Relaxed surfaces of Pb3Zr8C7 (P-6m2)

Miller indices refer to the conventional cell with roughly a = 3.4 Å, c = 59.9 Å. A slab's termination, or an adsorbate's site, needn't be the most stable one. Unless it was free, the lattice is the bulk crystal's, which may come from another functional.

A (0001) slab (28 C, 12 Pb and 32 Zr atoms), relaxed in r2SCAN with the first 64 atoms held:
72
Lattice="3.3633 0 0 0 5.8254 0 0 0 71.6536" pbc="T T F"
Zr 0 0 13.117
Zr 1.682 2.913 13.117
C 0 1.942 14.255
C 1.682 4.854 14.255
Zr 1.682 0.971 15.754
Zr 0 3.884 15.754
C 0 0 17.019
C 1.682 2.913 17.019
Zr 0 1.942 18.419
Zr 1.682 4.854 18.419
C 1.682 0.971 19.736
C 0 3.884 19.736
Zr 0 0 21.102
Zr 1.682 2.913 21.102
C 0 1.942 22.444
C 1.682 4.854 22.444
Zr 1.682 0.971 23.789
Zr 0 3.884 23.789
C 0 0 25.151
C 1.682 2.913 25.151
Zr 0 1.942 26.473
Zr 1.682 4.854 26.473
C 1.682 0.971 27.868
C 0 3.884 27.868
Zr 0 0 29.137
Zr 1.682 2.913 29.137
C 0 1.942 30.629
C 1.682 4.854 30.629
Zr 1.682 0.971 31.769
Zr 0 3.884 31.769
Pb 0 0 34.274
Pb 1.682 2.913 34.274
Zr 1.682 0.971 36.78
Zr 0 3.884 36.78
C 0 1.942 37.919
C 1.682 4.854 37.919
Zr 0 0 39.411
Zr 1.682 2.913 39.411
C 1.682 0.971 40.68
C 0 3.884 40.68
Zr 0 1.942 42.076
Zr 1.682 4.854 42.076
C 0 0 43.397
C 1.682 2.913 43.397
Zr 1.682 0.971 44.759
Zr 0 3.884 44.759
C 0 1.942 46.105
C 1.682 4.854 46.105
Zr 0 0 47.446
Zr 1.682 2.913 47.446
C 1.682 0.971 48.812
C 0 3.884 48.812
Zr 0 1.942 50.13
Zr 1.682 4.854 50.13
C 0 0 51.53
C 1.682 2.913 51.53
Zr 1.682 0.971 52.795
Zr 0 3.884 52.795
C 0 1.942 54.293
C 1.682 4.854 54.293
Zr 0 0 55.432
Zr 1.682 2.913 55.432
Pb 1.682 0.971 58.034
Pb 0 3.884 58.034
Pb 1.682 0.982 7.584
Pb 0 3.895 7.584
Pb 1.682 0.974 10.615
Pb 0 3.887 10.615
Pb 1.668 1.505 61.236
Pb 3.35 4.417 61.236
Pb 1.664 0.138 64.26
Pb 3.345 3.051 64.259

A (10-18) slab (56 C, 24 Pb and 64 Zr atoms), relaxed in r2SCAN with the first 73 atoms held:
144
Lattice="3.3633 0 0 0 64.1412 0 0 0 29.1162" pbc="T T F"
Zr 1.682 3.772 11.8
Zr 0 12.317 12.005
Zr 0 33.848 12.064
Zr 1.682 36.657 12.117
C 0 2.151 12.21
Zr 0 39.493 12.181
Zr 1.682 42.346 12.251
Zr 0 45.202 12.323
Zr 1.682 48.055 12.393
C 1.682 10.786 12.45
Zr 0 50.89 12.456
Zr 1.682 53.695 12.508
Zr 1.682 0.567 12.634
Zr 0 9.129 12.846
Pb 0 30.718 12.927
C 0 63.055 13.031
C 1.682 7.549 13.272
C 1.682 34.556 13.382
C 0 37.483 13.481
Zr 1.682 61.52 13.475
Pb 0 27.204 13.642
C 1.682 40.368 13.564
C 0 43.243 13.643
Zr 0 5.924 13.681
C 1.682 46.118 13.722
C 0 49.003 13.805
C 0 59.778 13.838
Zr 1.682 14.421 13.868
Pb 0 17.199 13.909
C 1.682 51.928 13.903
C 1.682 4.321 14.098
Pb 1.682 20.36 14.099
Pb 0 23.606 14.323
Pb 0 55.676 14.323
Zr 1.682 58.363 14.328
C 0 13.008 14.359
Zr 0 2.714 14.513
Zr 1.682 11.259 14.719
Zr 1.682 32.79 14.777
Zr 0 35.599 14.831
C 1.682 1.093 14.923
Zr 1.682 38.435 14.894
Zr 0 41.288 14.965
Zr 1.682 44.144 15.036
Zr 0 46.997 15.107
C 0 9.728 15.164
Zr 1.682 49.832 15.17
Zr 0 52.636 15.222
Zr 0 63.65 15.348
Zr 1.682 8.071 15.56
Pb 1.682 29.659 15.641
C 1.682 61.997 15.745
C 0 6.49 15.986
C 0 33.498 16.096
C 1.682 36.425 16.195
Zr 0 60.462 16.189
C 0 39.31 16.278
Zr 1.682 4.865 16.394
Pb 1.682 26.146 16.355
C 1.682 42.185 16.357
C 0 45.06 16.436
C 1.682 47.944 16.518
Zr 0 13.363 16.581
Pb 1.682 16.141 16.622
C 0 50.869 16.617
C 1.682 58.719 16.551
C 0 3.263 16.811
Pb 0 19.301 16.813
Pb 1.682 22.547 17.036
Pb 1.682 54.618 17.036
Zr 0 57.305 17.042
C 1.682 11.95 17.072
Zr 1.682 1.656 17.227
Pb 0 32.991 7.442
Pb 0 29.834 7.819
C 0 45.107 8.501
C 1.682 48.196 8.737
C 0 51.134 8.741
C 1.682 54.192 8.797
Zr 1.682 34.89 9.367
Zr 1.682 13.233 9.462
Zr 0 37.566 9.512
Zr 1.682 46.2 9.481
Zr 1.682 40.398 9.582
Zr 1.682 52.01 9.607
C 0 11.818 9.705
Zr 0 43.473 9.685
Zr 0 49.154 9.664
Zr 0 54.796 9.781
Pb 1.682 31.873 10.112
Zr 1.682 10.132 10.276
C 0 8.584 10.593
Pb 1.682 28.689 10.604
C 0 35.647 10.686
C 1.682 38.546 10.698
C 0 41.328 10.666
C 1.682 44.207 10.944
Pb 1.682 18.183 10.965
Zr 1.682 6.968 11.075
C 0 47.129 11.071
Zr 0 15.455 11.183
C 1.682 50.085 11.198
C 0 53.075 11.295
C 1.682 60.634 11.345
C 0 5.36 11.386
Pb 0 21.396 11.368
Pb 1.682 56.82 11.524
C 1.682 14.001 11.577
Pb 1.682 24.59 11.622
Zr 0 59.489 11.572
Zr 0 10.168 17.535
Zr 0 31.707 17.512
Zr 1.682 40.103 17.539
Zr 0 43.144 17.549
C 0 0.066 17.646
Zr 1.682 46.01 17.638
Zr 1.682 34.501 17.687
Zr 0 37.347 17.731
Zr 0 48.89 17.75
C 1.682 8.58 17.816
Zr 1.682 51.623 17.94
Zr 1.682 62.597 18.009
Zr 0 7.003 18.178
C 1.682 32.275 18.503
C 0 60.996 18.459
C 0 35.348 18.622
C 1.682 5.415 18.652
C 1.682 38.422 18.695
Zr 1.682 59.389 18.831
Zr 0 3.821 19
Zr 1.682 12.316 19.325
C 0 57.727 19.311
Pb 0 15.141 19.411
C 1.682 2.22 19.485
C 0 11.18 19.571
Pb 1.682 18.049 19.637
Pb 0 21.091 19.551
Zr 0 0.634 19.823
Pb 0 53.565 19.802
Zr 1.682 56.243 19.753
C 1.682 63.146 20.298
Zr 0 61.615 20.603
C 1.682 59.914 21.158
Zr 0 58.514 21.412

A (10-17) slab (56 C, 24 Pb and 64 Zr atoms), relaxed in r2SCAN with the first 69 atoms held:
144
Lattice="3.3633 0 0 1.6816 63.1415 0 0 0 28.1372" pbc="T T F"
C 3.363 11.251 11.727
Zr 1.682 56.381 11.737
Zr 3.363 53.577 11.806
C 1.682 2.614 11.858
Pb 1.682 20.92 11.949
Zr 3.363 47.889 11.917
Zr 1.682 50.742 11.865
Zr 3.363 18.143 12.027
Pb 3.363 24.086 12.003
Zr 3.363 42.179 12.021
Zr 1.682 45.032 11.968
Pb 1.682 27.338 12.087
Zr 3.363 36.534 12.146
Zr 1.682 39.343 12.079
Zr 1.682 9.645 12.205
Zr 3.363 1.1 12.367
C 1.682 16.752 12.578
C 3.363 8.062 12.691
C 3.363 62.516 12.804
Zr 3.363 15.02 13.013
Pb 3.363 33.443 13.144
Zr 1.682 6.475 13.175
C 3.363 51.749 13.234
C 1.682 54.676 13.207
C 3.363 45.988 13.321
C 1.682 48.864 13.276
C 1.682 37.298 13.433
C 3.363 40.227 13.407
C 1.682 43.112 13.365
Zr 1.682 61.124 13.355
C 1.682 13.509 13.524
Pb 3.363 58.439 13.465
C 3.363 4.872 13.654
Zr 3.363 11.871 13.991
Pb 3.363 29.964 14.008
Zr 1.682 3.308 14.147
C 1.682 10.311 14.484
Zr 3.363 55.441 14.494
C 3.363 1.673 14.615
Zr 3.363 49.801 14.621
Zr 1.682 52.637 14.563
Pb 3.363 19.979 14.705
Zr 3.363 44.091 14.725
Zr 1.682 46.948 14.674
Zr 1.682 17.203 14.784
Pb 1.682 23.145 14.76
Pb 3.363 26.398 14.843
Zr 3.363 38.402 14.836
Zr 1.682 41.238 14.777
Zr 1.682 35.593 14.903
Zr 3.363 8.705 14.962
Zr 1.682 0.159 15.124
C 3.363 15.811 15.335
C 1.682 7.121 15.447
C 1.682 61.575 15.561
Zr 1.682 14.08 15.77
Zr 3.363 5.534 15.932
Pb 1.682 32.503 15.9
C 3.363 47.923 16.033
C 1.682 50.809 15.991
C 3.363 53.735 15.964
C 3.363 42.172 16.122
C 1.682 45.048 16.077
Zr 3.363 60.183 16.112
C 3.363 36.357 16.19
C 1.682 39.286 16.163
Pb 1.682 57.498 16.222
C 3.363 12.569 16.28
C 1.682 3.932 16.411
Pb 3.363 35.49 7.603
Zr 3.363 16.726 7.713
C 1.682 15.34 8.02
C 1.682 56.718 8.008
Pb 3.363 32.354 8.142
C 3.363 47.629 8.103
C 3.363 53.661 8.084
C 1.682 50.726 8.206
Zr 3.363 13.672 8.652
Pb 3.363 21.647 8.867
Zr 1.682 54.572 8.913
C 1.682 12.152 9.024
Zr 1.682 48.763 9.034
Zr 3.363 57.364 8.965
Pb 1.682 24.56 9.12
Zr 3.363 51.722 9.092
Pb 3.363 27.842 9.215
Zr 1.682 19.024 9.306
Zr 1.682 37.454 9.43
Zr 3.363 40.138 9.437
Zr 1.682 42.971 9.383
Zr 3.363 46.047 9.357
Zr 3.363 10.557 9.575
C 3.363 17.596 9.777
C 1.682 8.979 9.981
C 3.363 0.123 10.279
Zr 1.682 15.961 10.337
Pb 1.682 34.371 10.293
C 3.363 43.945 10.428
Zr 3.363 7.397 10.528
Pb 1.682 30.4 10.593
C 1.682 41.168 10.578
C 1.682 46.835 10.582
C 3.363 49.76 10.583
C 1.682 52.719 10.583
C 3.363 55.709 10.552
Pb 1.682 59.461 10.62
Zr 3.363 62.13 10.554
C 3.363 38.282 10.697
C 3.363 14.386 10.767
C 1.682 5.805 10.942
Zr 1.682 12.813 11.29
Zr 3.363 4.225 11.474
Zr 1.682 10.952 16.663
Zr 3.363 2.363 16.849
Pb 1.682 28.694 16.773
C 3.363 9.377 17.196
Zr 3.363 46.057 17.227
Zr 1.682 48.925 17.193
Zr 3.363 51.807 17.181
Zr 1.682 43.019 17.348
Zr 1.682 54.545 17.254
C 1.682 0.782 17.371
Pb 1.682 25.42 17.505
Zr 1.682 7.781 17.609
Zr 3.363 16.269 17.56
Pb 1.682 19.139 17.55
Pb 3.363 22.042 17.559
Zr 3.363 34.629 17.685
Zr 1.682 37.424 17.737
Zr 3.363 40.275 17.655
Zr 1.682 62.339 17.812
C 1.682 15.16 17.856
C 3.363 6.198 18.159
C 3.363 60.698 18.362
Zr 1.682 4.619 18.563
C 3.363 38.316 18.631
C 1.682 41.388 18.574
C 1.682 35.242 18.651
Zr 1.682 59.235 18.867
Pb 3.363 56.562 19.032
C 3.363 3.016 19.114
Zr 1.682 1.497 19.485
C 1.682 62.964 20.113
Zr 3.363 61.576 20.428
